Relaxed point defects in BaCu2Te2 (Pnma)

Each is one defect in a periodic cell, named by the atoms that it adds and removes. Nearby atoms may have rearranged, and its site needn't be the most stable one. Unless it was free, the lattice is the bulk crystal's, which may come from another functional.

One Te vacancy (Ba12Cu24Te23, charge +2), loosely relaxed in r2SCAN+rVV10:
59
Lattice="-10.0285 0 0 0 0 -11.4289 0 -13.2633 0" pbc="T T T"
Te -1.577 -12.127 -10.972
Te -1.565 -7.721 -10.955
Te -1.564 -3.281 -10.962
Cu -4.214 -12.204 -10.919
Cu -4.211 -7.77 -10.925
Cu -4.211 -3.374 -10.923
Cu -0.51 -9.919 -10.083
Cu -0.51 -5.489 -10.135
Cu -0.512 -1.064 -10.104
Ba -7.614 -12.176 -9.454
Te -4.779 -9.987 -9.522
Te -4.756 -5.557 -9.507
Te -4.774 -1.129 -9.525
Ba -7.583 -7.73 -9.442
Ba -7.586 -3.355 -9.443
Ba -2.657 -12.168 -7.765
Ba -2.539 -7.706 -7.724
Te -9.777 -5.537 -7.656
Ba -2.524 -3.365 -7.719
Te -9.72 -9.976 -7.594
Te -9.73 -1.101 -7.617
Cu -5.36 -9.648 -7.084
Cu -5.339 -1.444 -7.087
Cu -5.513 -5.495 -7.022
Cu -9.725 -12.182 -6.28
Cu -9.261 -7.701 -6.224
Te -6.639 -7.674 -6.171
Cu -9.29 -3.366 -6.235
Te -6.668 -3.36 -6.156
Te -3.557 -9.988 -5.259
Te -3.428 -5.542 -5.25
Te -3.54 -1.092 -5.258
Cu -0.847 -9.987 -5.196
Cu -0.781 -5.507 -5.211
Cu -0.825 -1.057 -5.195
Cu -4.5 -7.731 -4.397
Cu -4.513 -3.363 -4.414
Cu -4.214 -12.178 -4.195
Te -0.138 -12.142 -3.778
Te -0.275 -7.752 -3.826
Te -0.278 -3.273 -3.818
Ba -7.415 -9.892 -3.691
Ba -7.464 -5.519 -3.674
Ba -7.411 -1.139 -3.681
Ba -2.422 -9.891 -1.985
Ba -2.422 -5.504 -1.997
Ba -2.424 -1.119 -1.98
Te -5.268 -12.119 -1.902
Te -5.263 -7.69 -1.909
Te -5.258 -3.293 -1.913
Cu -9.506 -7.774 -1.342
Cu -9.499 -3.35 -1.339
Cu -9.503 -12.192 -1.231
Te -8.446 -9.964 -0.466
Cu -5.806 -9.884 -0.518
Te -8.473 -5.556 -0.477
Cu -5.81 -5.478 -0.506
Te -8.444 -1.141 -0.472
Cu -5.804 -1.071 -0.521

One Te vacancy (Ba12Cu24Te23, charge -2), relaxed in r2SCAN+rVV10:
59
Lattice="-10.0285 0 0 0 0 -11.4289 0 -13.2633 0" pbc="T T T"
Te -1.639 -12.151 -10.992
Te -1.61 -3.268 -10.962
Cu -4.346 -12.189 -10.896
Cu -4.247 -7.826 -10.89
Te -1.578 -7.75 -10.946
Cu -4.307 -3.23 -10.865
Cu -0.528 -5.489 -10.15
Cu -0.508 -9.982 -10.124
Cu -0.497 -1.063 -10.134
Te -4.761 -5.532 -9.513
Te -4.837 -9.99 -9.388
Ba -7.545 -7.735 -9.443
Ba -7.549 -3.331 -9.421
Ba -7.534 -12.162 -9.29
Te -4.848 -1.057 -9.334
Ba -2.543 -12.16 -7.778
Ba -2.629 -7.762 -7.701
Te -9.787 -5.524 -7.66
Ba -2.607 -3.31 -7.71
Te -9.735 -9.941 -7.611
Te -9.736 -1.107 -7.613
Cu -5.62 -5.493 -7.01
Cu -5.534 -10.966 -6.87
Cu -5.579 -0.088 -6.863
Cu -9.597 -12.147 -6.273
Te -6.547 -7.798 -6.213
Cu -9.193 -7.685 -6.234
Cu -9.184 -3.367 -6.239
Te -6.549 -3.213 -6.207
Te -3.405 -5.535 -5.254
Te -3.459 -1.064 -5.253
Te -3.473 -10.01 -5.231
Cu -0.813 -9.995 -5.181
Cu -0.748 -5.568 -5.193
Cu -0.802 -1.052 -5.188
Cu -5.014 -12.185 -4.845
Cu -4.478 -3.321 -4.469
Cu -4.49 -7.768 -4.447
Te -0.129 -12.157 -3.755
Ba -7.343 -9.989 -3.753
Te -0.212 -7.775 -3.801
Ba -7.397 -5.527 -3.781
Te -0.22 -3.292 -3.813
Ba -7.368 -1.062 -3.735
Te -5.182 -12.165 -2.02
Ba -2.435 -9.936 -2.007
Ba -2.415 -5.519 -2.008
Ba -2.432 -1.092 -2.029
Te -5.245 -7.746 -1.926
Te -5.227 -3.312 -1.942
Cu -9.489 -7.776 -1.295
Cu -9.488 -3.265 -1.312
Cu -9.509 -12.19 -1.191
Cu -5.688 -10.01 -0.482
Te -8.448 -5.519 -0.494
Cu -5.794 -5.518 -0.526
Cu -5.635 -1.049 -0.464
Te -8.379 -9.982 -0.448
Te -8.353 -1.094 -0.432

One Te vacancy (Ba12Cu24Te23, charge +1, atomic moments summing to 0.3 μB), loosely relaxed in r2SCAN+rVV10:
59
Lattice="-10.0285 0 0 0 0 -11.4289 0 -13.2633 0" pbc="T T T"
Te -1.599 -12.13 -10.971
Te -1.584 -7.72 -10.958
Te -1.583 -3.279 -10.958
Cu -4.234 -12.205 -10.915
Cu -4.233 -7.779 -10.915
Cu -4.234 -3.366 -10.921
Cu -0.515 -9.924 -10.111
Cu -0.522 -5.491 -10.133
Cu -0.514 -1.062 -10.117
Te -4.779 -9.991 -9.501
Te -4.764 -5.554 -9.502
Te -4.779 -1.125 -9.5
Ba -7.591 -7.762 -9.431
Ba -7.597 -3.335 -9.435
Ba -7.572 -12.187 -9.317
Ba -2.626 -12.166 -7.773
Ba -2.556 -7.74 -7.72
Ba -2.559 -3.335 -7.725
Te -9.735 -9.977 -7.614
Te -9.778 -5.54 -7.646
Te -9.75 -1.115 -7.619
Cu -5.387 -9.769 -7.041
Cu -5.526 -5.492 -7.008
Cu -5.421 -1.201 -7.025
Cu -9.592 -12.184 -6.268
Cu -9.255 -7.726 -6.221
Te -6.621 -7.71 -6.176
Cu -9.258 -3.356 -6.222
Te -6.627 -3.303 -6.174
Te -3.504 -9.996 -5.26
Te -3.427 -5.552 -5.25
Te -3.495 -1.107 -5.257
Cu -0.806 -9.968 -5.216
Cu -0.777 -5.512 -5.2
Cu -0.809 -1.065 -5.2
Cu -4.493 -7.761 -4.407
Cu -4.499 -3.356 -4.42
Cu -4.33 -12.189 -4.302
Te -0.197 -12.143 -3.782
Ba -7.411 -9.979 -3.758
Te -0.258 -7.752 -3.804
Te -0.258 -3.277 -3.801
Ba -7.412 -1.053 -3.759
Ba -7.456 -5.511 -3.695
Ba -2.424 -9.92 -1.99
Ba -2.429 -5.502 -2.016
Ba -2.426 -1.088 -1.983
Te -5.268 -12.127 -1.931
Te -5.272 -7.71 -1.916
Te -5.27 -3.282 -1.923
Cu -9.513 -12.193 -1.261
Cu -9.502 -7.786 -1.31
Cu -9.5 -3.334 -1.313
Te -8.43 -9.993 -0.457
Cu -5.798 -9.905 -0.516
Te -8.461 -5.553 -0.472
Cu -5.801 -5.48 -0.513
Te -8.427 -1.113 -0.459
Cu -5.797 -1.056 -0.518

One Te vacancy (Ba12Cu24Te23, charge -1, atomic moments summing to 0.4 μB), relaxed in r2SCAN+rVV10:
59
Lattice="-10.0285 0 0 0 0 -11.4289 0 -13.2633 0" pbc="T T T"
Te -1.628 -12.141 -10.974
Te -1.591 -3.267 -10.96
Cu -4.33 -12.191 -10.908
Cu -4.234 -7.829 -10.905
Te -1.582 -7.743 -10.944
Cu -4.256 -3.259 -10.893
Cu -0.49 -9.957 -10.11
Cu -0.523 -5.49 -10.145
Cu -0.481 -1.063 -10.129
Te -4.766 -5.537 -9.52
Te -4.846 -10.002 -9.403
Ba -7.572 -7.731 -9.441
Ba -7.58 -3.352 -9.427
Te -4.854 -1.079 -9.378
Ba -7.569 -12.168 -9.315
Ba -2.567 -12.167 -7.769
Ba -2.638 -7.756 -7.701
Ba -2.619 -3.312 -7.705
Te -9.728 -9.947 -7.601
Te -9.805 -5.529 -7.647
Te -9.731 -1.104 -7.61
Cu -5.577 -5.491 -7.005
Cu -5.565 -10.975 -6.855
Cu -5.606 -0.133 -6.83
Cu -9.597 -12.151 -6.266
Te -6.543 -7.787 -6.213
Cu -9.182 -7.68 -6.219
Cu -9.183 -3.367 -6.229
Te -6.547 -3.213 -6.209
Te -3.46 -10.001 -5.234
Cu -0.804 -9.992 -5.177
Cu -0.769 -5.562 -5.189
Te -3.412 -5.544 -5.244
Te -3.448 -1.082 -5.243
Cu -0.796 -1.05 -5.184
Cu -4.93 -12.184 -4.852
Cu -4.483 -3.33 -4.456
Cu -4.49 -7.773 -4.435
Te -0.127 -12.15 -3.752
Ba -7.345 -9.985 -3.772
Te -0.216 -7.77 -3.8
Ba -7.404 -5.518 -3.772
Te -0.228 -3.289 -3.816
Ba -7.363 -1.064 -3.76
Te -5.173 -12.156 -2.025
Ba -2.417 -9.925 -2.007
Ba -2.412 -5.512 -1.993
Ba -2.415 -1.089 -2.017
Te -5.247 -7.727 -1.918
Te -5.237 -3.289 -1.934
Cu -9.495 -7.777 -1.3
Cu -9.484 -3.283 -1.326
Cu -9.51 -12.189 -1.19
Te -8.386 -9.98 -0.456
Cu -5.701 -10.002 -0.499
Te -8.452 -5.529 -0.493
Cu -5.797 -5.489 -0.53
Cu -5.686 -1.028 -0.476
Te -8.369 -1.1 -0.445

One Ba vacancy (Ba11Cu24Te24, charge -2), loosely relaxed in r2SCAN+rVV10:
59
Lattice="-10.0285 0 0 0 0 -11.4289 0 -13.2633 0" pbc="T T T"
Te -1.596 -12.131 -10.989
Te -1.574 -7.702 -11.008
Te -1.571 -3.298 -11.001
Cu -4.239 -12.204 -10.915
Cu -4.229 -7.796 -10.902
Cu -4.226 -3.356 -10.903
Cu -0.525 -9.916 -10.144
Cu -0.514 -5.492 -10.138
Cu -0.518 -1.06 -10.142
Te -4.765 -9.982 -9.496
Te -4.776 -5.559 -9.485
Te -4.759 -1.139 -9.503
Ba -7.583 -7.889 -9.413
Ba -7.589 -3.223 -9.415
Ba -2.57 -7.776 -7.751
Ba -2.598 -12.181 -7.746
Te -9.803 -9.987 -7.651
Te -9.765 -5.534 -7.653
Ba -2.572 -3.312 -7.747
Te -9.8 -1.084 -7.653
Cu -5.539 -9.911 -7.016
Cu -5.569 -5.49 -6.997
Cu -5.542 -1.086 -7.023
Cu -9.248 -12.163 -6.25
Te -6.627 -12.139 -6.274
Cu -9.313 -7.786 -6.243
Te -6.641 -7.718 -6.157
Cu -9.326 -3.276 -6.237
Te -6.646 -3.291 -6.15
Te -3.411 -5.554 -5.27
Te -3.423 -9.973 -5.244
Cu -0.784 -9.914 -5.224
Cu -0.761 -5.511 -5.219
Te -3.428 -1.133 -5.245
Cu -0.788 -1.139 -5.23
Cu -4.61 -12.193 -4.484
Cu -4.501 -7.773 -4.432
Cu -4.496 -3.354 -4.43
Te -0.26 -12.151 -3.812
Te -0.232 -7.714 -3.766
Te -0.24 -3.316 -3.759
Ba -7.451 -9.974 -3.696
Ba -7.441 -5.505 -3.671
Ba -7.453 -1.052 -3.697
Ba -2.414 -9.934 -1.993
Ba -2.425 -5.504 -2.005
Ba -2.425 -1.072 -2.001
Te -5.236 -12.125 -1.936
Te -5.252 -7.709 -1.928
Te -5.255 -3.283 -1.928
Cu -9.517 -12.185 -1.328
Cu -9.4 -7.831 -1.286
Cu -9.405 -3.28 -1.283
Cu -5.789 -9.922 -0.489
Cu -5.774 -5.48 -0.5
Cu -5.795 -1.033 -0.49
Te -8.41 -10.045 -0.39
Te -8.408 -5.547 -0.419
Te -8.415 -1.054 -0.403

One Cu vacancy (Ba12Cu23Te24, charge -1), loosely relaxed in r2SCAN+rVV10:
59
Lattice="-10.0285 0 0 0 0 -11.4289 0 -13.2633 0" pbc="T T T"
Te -1.617 -12.14 -10.967
Te -1.592 -7.703 -10.987
Te -1.597 -3.304 -10.99
Cu -4.226 -12.207 -10.885
Cu -4.23 -7.786 -10.913
Cu -4.234 -3.363 -10.915
Cu -0.509 -9.937 -10.194
Cu -0.511 -1.06 -10.192
Cu -0.514 -5.49 -10.135
Ba -7.636 -12.18 -9.467
Te -4.787 -9.972 -9.485
Te -4.77 -5.558 -9.5
Te -4.782 -1.146 -9.485
Ba -7.606 -7.766 -9.427
Ba -7.608 -3.334 -9.429
Ba -2.589 -12.178 -7.723
Te -9.804 -9.955 -7.677
Ba -2.581 -7.774 -7.73
Ba -2.581 -3.318 -7.729
Te -9.808 -1.127 -7.675
Te -9.786 -5.541 -7.64
Cu -5.532 -9.915 -6.988
Cu -5.535 -5.489 -7.004
Cu -5.532 -1.064 -6.988
Cu -9.346 -12.173 -6.237
Te -6.646 -12.132 -6.181
Cu -9.263 -7.77 -6.227
Te -6.62 -7.709 -6.168
Cu -9.263 -3.304 -6.224
Te -6.62 -3.29 -6.167
Te -3.422 -5.551 -5.258
Te -3.412 -9.968 -5.243
Cu -0.763 -9.994 -5.217
Cu -0.774 -5.51 -5.207
Te -3.41 -1.137 -5.244
Cu -0.762 -1.053 -5.213
Cu -4.492 -12.194 -4.43
Cu -4.5 -7.773 -4.423
Cu -4.5 -3.352 -4.424
Te -0.181 -12.143 -3.764
Te -0.246 -7.728 -3.797
Te -0.24 -3.298 -3.792
Ba -7.45 -9.946 -3.682
Ba -7.45 -5.502 -3.7
Ba -7.45 -1.064 -3.68
Ba -2.371 -9.962 -2.005
Ba -2.413 -5.5 -2.017
Ba -2.365 -1.03 -1.997
Te -5.233 -12.123 -1.914
Te -5.241 -7.701 -1.924
Te -5.245 -3.28 -1.925
Cu -9.469 -7.781 -1.305
Cu -9.467 -3.343 -1.298
Te -8.457 -9.985 -0.461
Cu -5.817 -9.879 -0.485
Te -8.437 -5.555 -0.454
Cu -5.792 -5.477 -0.515
Te -8.465 -1.119 -0.457
Cu -5.814 -1.062 -0.488

One interstitial Te atom (Ba12Cu24Te25, charge -2), loosely relaxed in r2SCAN+rVV10:
61
Lattice="-10.0285 0 0 0 0 -11.4289 0 -13.2633 0" pbc="T T T"
Cu -0.619 -1.064 -11.262
Te -1.87 -12.009 -11.197
Te -1.88 -3.406 -11.218
Cu -4.298 -7.774 -10.967
Te -1.63 -7.716 -10.99
Cu -4.498 -12.202 -10.904
Cu -4.5 -3.291 -10.914
Cu -0.628 -9.983 -10.19
Cu -0.654 -5.428 -10.194
Te -4.848 -9.928 -9.527
Te -4.842 -5.585 -9.544
Ba -7.645 -7.754 -9.388
Te -4.94 -1.122 -9.449
Ba -7.975 -12.323 -9.284
Ba -7.949 -3.194 -9.272
Te -0.697 -1.126 -8.799
Ba -2.775 -12.114 -7.812
Ba -2.607 -7.752 -7.799
Ba -2.79 -3.387 -7.801
Te -9.87 -9.949 -7.674
Te -9.881 -5.56 -7.677
Cu -6.191 -1.077 -7.187
Cu -5.442 -9.733 -7.014
Cu -5.472 -5.708 -7.044
Te -8.745 -1.117 -6.508
Te -6.411 -11.902 -6.157
Cu -9.34 -7.767 -6.236
Te -6.696 -7.725 -6.118
Te -6.417 -3.546 -6.147
Cu -9.138 -11.845 -6.004
Cu -9.145 -3.651 -6.02
Te -3.364 -1.123 -5.352
Te -3.331 -9.914 -5.285
Te -3.332 -5.608 -5.287
Cu -0.694 -9.907 -5.176
Cu -0.697 -5.566 -5.175
Cu -0.793 -1.06 -4.91
Cu -4.382 -12.151 -4.462
Cu -4.516 -7.766 -4.465
Cu -4.377 -3.365 -4.454
Te -0.167 -7.734 -3.729
Te -0.251 -3.364 -3.667
Ba -7.147 -1.093 -3.697
Te -0.233 -12.07 -3.642
Ba -7.477 -9.944 -3.613
Ba -7.495 -5.502 -3.617
Ba -2.617 -1.097 -2.169
Ba -2.484 -9.82 -2.098
Ba -2.481 -5.615 -2.103
Te -5.279 -12.061 -1.984
Te -5.335 -7.713 -1.961
Te -5.28 -3.372 -1.993
Cu -9.502 -7.774 -1.206
Cu -9.601 -3.266 -1.167
Cu -9.596 -12.29 -1.141
Te -8.226 -1.148 -0.6
Cu -5.815 -9.905 -0.515
Cu -5.824 -5.484 -0.519
Cu -5.617 -1.071 -0.524
Te -8.463 -10.006 -0.385
Te -8.475 -5.516 -0.374

One interstitial Te atom (Ba12Cu24Te25, charge -1, atomic moments summing to 0.6 μB), relaxed in r2SCAN+rVV10:
61
Lattice="-10.0285 0 0 0 0 -11.4289 0 -13.2633 0" pbc="T T T"
Cu -0.578 -1.062 -11.261
Te -1.855 -12.024 -11.151
Te -1.866 -3.39 -11.166
Te -1.63 -7.712 -10.977
Cu -4.492 -12.202 -10.915
Cu -4.296 -7.77 -10.949
Cu -4.502 -3.324 -10.929
Cu -0.624 -9.978 -10.174
Cu -0.637 -5.435 -10.189
Te -4.855 -9.939 -9.538
Te -4.857 -5.587 -9.541
Te -4.924 -1.13 -9.454
Ba -7.663 -7.751 -9.4
Ba -7.89 -12.26 -9.328
Ba -7.871 -3.25 -9.316
Te -0.738 -1.136 -8.791
Ba -2.801 -12.078 -7.788
Ba -2.615 -7.758 -7.786
Ba -2.81 -3.428 -7.769
Te -9.866 -9.956 -7.668
Te -9.873 -5.552 -7.668
Cu -6.194 -1.078 -7.196
Cu -5.475 -9.781 -7.037
Cu -5.493 -5.666 -7.039
Te -8.851 -1.119 -6.651
Cu -9.328 -7.767 -6.235
Te -6.421 -11.948 -6.135
Te -6.676 -7.726 -6.143
Te -6.403 -3.488 -6.117
Cu -9.132 -11.841 -6
Cu -9.107 -3.659 -6.009
Te -3.352 -9.913 -5.266
Te -3.346 -5.618 -5.265
Te -3.336 -1.124 -5.349
Cu -0.706 -9.901 -5.177
Cu -0.703 -5.564 -5.173
Cu -0.782 -1.055 -4.902
Cu -4.381 -12.182 -4.449
Cu -4.54 -7.772 -4.443
Cu -4.323 -3.357 -4.431
Te -0.178 -7.73 -3.74
Te -0.236 -3.353 -3.67
Ba -7.268 -1.091 -3.735
Te -0.226 -12.068 -3.643
Ba -7.477 -9.925 -3.627
Ba -7.485 -5.52 -3.627
Ba -2.599 -1.087 -2.157
Ba -2.481 -9.829 -2.085
Ba -2.469 -5.601 -2.084
Te -5.287 -12.087 -1.993
Te -5.281 -3.335 -2.002
Te -5.331 -7.707 -1.94
Cu -9.511 -7.769 -1.223
Cu -9.605 -3.261 -1.158
Cu -9.596 -12.282 -1.138
Te -8.209 -1.143 -0.589
Cu -5.831 -9.914 -0.525
Cu -5.835 -5.473 -0.529
Cu -5.592 -1.07 -0.532
Te -8.476 -9.997 -0.395
Te -8.481 -5.519 -0.398

One interstitial Ba atom (Ba13Cu24Te24, charge +2), loosely relaxed in r2SCAN+rVV10:
61
Lattice="-10.0285 0 0 0 0 -11.4289 0 -13.2633 0" pbc="T T T"
Te -2.177 -11.703 -11.056
Te -1.836 -3.86 -11.118
Te -1.601 -7.836 -10.979
Cu -4.7 -12.277 -10.884
Cu -4.231 -7.884 -10.911
Cu -4.404 -3.438 -10.919
Cu -0.485 -10.008 -10.117
Cu -0.505 -5.744 -10.025
Ba -1.12 -1.124 -9.958
Te -4.788 -5.656 -9.527
Te -4.881 -10.007 -9.42
Ba -7.639 -7.772 -9.392
Te -4.772 -1.219 -9.43
Ba -7.604 -12.19 -9.268
Ba -7.573 -3.441 -9.342
Ba -2.583 -7.804 -7.742
Ba -2.708 -12.102 -7.574
Te -9.82 -10.061 -7.607
Te -9.789 -5.623 -7.581
Ba -2.656 -3.516 -7.595
Te -9.66 -1.194 -7.199
Cu -5.536 -5.577 -7.079
Cu -5.635 -9.962 -6.956
Cu -5.618 -1.145 -6.948
Cu -9.245 -7.859 -6.242
Te -6.616 -7.722 -6.175
Te -6.557 -3.425 -6.151
Te -6.62 -12.175 -6.092
Cu -9.22 -3.548 -6.061
Cu -9.314 -12.114 -5.986
Te -3.458 -9.975 -5.253
Te -3.493 -5.632 -5.277
Cu -0.768 -10.037 -5.157
Cu -0.837 -5.556 -5.188
Te -3.427 -1.15 -5.228
Cu -0.805 -0.974 -4.899
Cu -4.519 -12.208 -4.423
Cu -4.6 -7.797 -4.372
Cu -4.494 -3.375 -4.389
Ba -7.462 -9.835 -3.783
Te -0.248 -7.757 -3.827
Ba -7.525 -1.28 -3.824
Ba -7.527 -5.556 -3.657
Te -0.33 -3.352 -3.701
Te -0.125 -12.118 -3.504
Ba -2.517 -9.79 -2.169
Ba -2.556 -5.749 -2.157
Te -5.415 -12.179 -1.968
Ba -2.555 -1.166 -2.007
Te -5.389 -7.757 -1.863
Te -5.362 -3.332 -1.932
Cu -7.988 -12.195 -1.793
Cu -9.578 -7.764 -1.325
Cu -9.709 -3.361 -1.175
Cu -9.901 -12.11 -0.462
Cu -5.895 -5.49 -0.481
Cu -5.802 -1.163 -0.452
Cu -5.799 -9.98 -0.438
Te -8.455 -9.942 -0.412
Te -8.518 -5.561 -0.407
Te -8.488 -1.153 -0.431

One interstitial Cu atom (Ba12Cu25Te24, charge +1), relaxed in r2SCAN+rVV10:
61
Lattice="-10.0285 0 0 0 0 -11.4289 0 -13.2633 0" pbc="T T T"
Te -1.553 -12.134 -10.986
Te -1.613 -7.736 -10.956
Te -1.537 -3.318 -10.985
Cu -4.229 -12.289 -10.895
Cu -4.242 -7.785 -10.902
Cu -4.225 -3.261 -10.901
Cu -2.782 -1.101 -10.391
Cu -0.525 -9.897 -10.059
Cu -0.525 -5.58 -10.06
Cu -0.353 -1.069 -10.139
Te -4.756 -10.014 -9.503
Te -4.754 -5.521 -9.504
Ba -7.627 -12.134 -9.364
Ba -7.564 -7.751 -9.388
Ba -7.651 -3.393 -9.368
Te -4.989 -1.141 -9.297
Ba -2.56 -12.146 -7.678
Ba -2.608 -7.748 -7.712
Ba -2.563 -3.365 -7.68
Te -9.786 -9.966 -7.6
Te -9.789 -5.569 -7.599
Te -9.773 -1.133 -7.622
Cu -5.531 -9.908 -7.005
Cu -5.535 -5.491 -7.007
Cu -5.537 -1.06 -6.735
Cu -9.262 -12.196 -6.201
Cu -9.248 -7.77 -6.183
Te -6.6 -7.709 -6.155
Cu -9.258 -3.344 -6.207
Te -6.632 -12.095 -6.132
Te -6.622 -3.313 -6.128
Te -3.435 -9.969 -5.222
Cu -0.788 -9.901 -5.181
Te -3.432 -5.556 -5.226
Cu -0.78 -5.548 -5.177
Te -3.378 -1.131 -5.241
Cu -0.701 -1.064 -5.189
Cu -4.501 -12.198 -4.415
Cu -4.502 -7.767 -4.389
Cu -4.489 -3.343 -4.401
Te -0.237 -12.115 -3.769
Te -0.253 -7.722 -3.758
Te -0.242 -3.307 -3.787
Ba -7.442 -9.904 -3.663
Ba -7.449 -5.529 -3.668
Ba -7.442 -1.086 -3.675
Ba -2.366 -1.09 -2.117
Ba -2.453 -9.905 -2.009
Ba -2.444 -5.524 -2.007
Te -5.243 -12.134 -1.901
Te -5.284 -7.701 -1.897
Te -5.244 -3.281 -1.903
Cu -9.424 -12.201 -1.308
Cu -9.511 -7.767 -1.281
Cu -9.413 -3.296 -1.34
Cu -5.803 -9.898 -0.501
Cu -5.81 -5.473 -0.497
Cu -5.647 -1.067 -0.458
Te -8.467 -9.966 -0.423
Te -8.483 -5.538 -0.432
Te -8.353 -1.119 -0.411

Te in place of one Ba atom (Ba11Cu24Te25, charge -2), loosely relaxed in r2SCAN+rVV10:
60
Lattice="-10.0285 0 0 0 0 -11.4289 0 -13.2633 0" pbc="T T T"
Te -1.535 -7.672 -10.995
Cu -4.274 -12.195 -10.946
Te -1.622 -12.125 -10.948
Cu -4.186 -7.79 -10.905
Cu -4.121 -3.442 -10.88
Te -1.428 -3.202 -10.859
Cu -0.513 -9.915 -10.186
Cu -0.437 -5.488 -10.146
Te -8.185 -13.209 -9.735
Cu -0.588 -0.97 -9.741
Te -4.619 -1.2 -9.586
Te -4.737 -9.967 -9.527
Te -4.743 -5.576 -9.482
Ba -7.632 -3.207 -9.479
Ba -7.58 -7.898 -9.414
Ba -2.574 -7.758 -7.751
Ba -2.66 -12.181 -7.689
Te -9.852 -9.965 -7.673
Ba -2.626 -3.308 -7.654
Te -9.804 -5.562 -7.634
Te -9.999 -1.177 -7.18
Cu -5.636 -1.071 -7.217
Cu -5.486 -9.826 -7.051
Cu -5.539 -5.506 -7.009
Te -6.604 -12.06 -6.435
Cu -9.202 -12.076 -6.311
Cu -9.32 -7.785 -6.25
Te -6.639 -7.685 -6.153
Cu -9.254 -3.475 -6.157
Te -6.612 -3.312 -6.243
Te -3.412 -9.922 -5.245
Cu -0.771 -9.829 -5.218
Te -3.375 -5.549 -5.229
Te -3.615 -1.117 -5.165
Cu -0.707 -5.445 -5.143
Cu -1.057 -1.062 -4.899
Cu -4.675 -12.099 -4.558
Cu -4.493 -7.747 -4.421
Cu -4.582 -3.403 -4.437
Ba -7.385 -0.955 -4.003
Te -0.239 -12.069 -3.81
Te -0.208 -7.658 -3.767
Ba -7.445 -9.956 -3.711
Ba -7.398 -5.476 -3.659
Te -0.183 -3.26 -3.656
Te -5.198 -12.048 -2
Ba -2.38 -9.889 -1.994
Ba -2.374 -5.461 -1.96
Te -5.211 -7.691 -1.925
Te -5.165 -3.292 -1.914
Ba -2.416 -1.061 -1.933
Cu -9.603 -12.163 -1.312
Cu -9.402 -7.8 -1.318
Cu -9.475 -3.362 -1.154
Te -8.252 -1.087 -0.83
Cu -5.625 -0.972 -0.626
Te -8.42 -10.001 -0.455
Cu -5.796 -9.913 -0.515
Cu -5.706 -5.477 -0.508
Te -8.338 -5.587 -0.413

Te in place of one Ba atom (Ba11Cu24Te25, charge -4), loosely relaxed in r2SCAN+rVV10:
60
Lattice="-10.0285 0 0 0 0 -11.4289 0 -13.2633 0" pbc="T T T"
Te -1.806 -12.285 -11.011
Te -1.554 -3.25 -11.03
Cu -4.14 -7.565 -10.909
Te -1.533 -7.56 -10.921
Cu -4.204 -3.351 -10.897
Cu -5.211 -12.039 -10.553
Cu -9.691 -11.194 -10.44
Cu -0.453 -5.381 -10.171
Cu -0.498 -1.028 -10.098
Te -4.405 -9.784 -9.485
Ba -7.556 -8.297 -9.548
Te -4.671 -1.157 -9.467
Te -7.53 -11.759 -9.413
Te -4.77 -5.465 -9.42
Ba -7.555 -3.149 -9.343
Ba -2.503 -3.262 -7.764
Ba -2.602 -12.091 -7.725
Ba -2.526 -7.665 -7.66
Te -9.71 -5.467 -7.704
Te -9.785 -1.03 -7.605
Te -9.95 -9.893 -7.545
Cu -5.42 -9.842 -7.1
Cu -5.52 -1.143 -7.03
Cu -5.541 -5.399 -6.943
Cu -9.127 -12.038 -6.287
Cu -9.239 -7.685 -6.299
Te -6.486 -12.133 -6.246
Te -6.59 -7.656 -6.241
Cu -9.339 -3.264 -6.231
Te -6.672 -3.256 -6.075
Cu -0.707 -5.459 -5.281
Te -3.399 -5.441 -5.259
Te -3.411 -1.095 -5.264
Cu -0.779 -1.149 -5.206
Te -3.423 -9.925 -5.115
Cu -0.781 -9.824 -5.102
Cu -4.607 -12.196 -4.425
Cu -4.487 -7.663 -4.423
Cu -4.498 -3.27 -4.401
Te -0.21 -12.15 -3.849
Ba -7.286 -9.95 -3.839
Te -0.196 -7.579 -3.832
Te -0.21 -3.324 -3.761
Ba -7.414 -0.971 -3.668
Ba -7.391 -5.522 -3.629
Ba -2.393 -1.115 -2.067
Ba -2.452 -5.466 -2.005
Te -5.075 -12.084 -1.884
Ba -2.239 -9.861 -1.88
Te -5.183 -7.68 -1.906
Te -5.243 -3.219 -1.907
Cu -9.665 -12.271 -1.32
Cu -9.682 -7.387 -1.32
Cu -9.427 -3.432 -1.307
Te -8.739 -9.762 -0.951
Cu -7.28 -11.94 -0.53
Cu -5.62 -5.474 -0.5
Te -8.482 -1.188 -0.469
Cu -5.828 -0.962 -0.432
Te -8.253 -5.508 -0.326
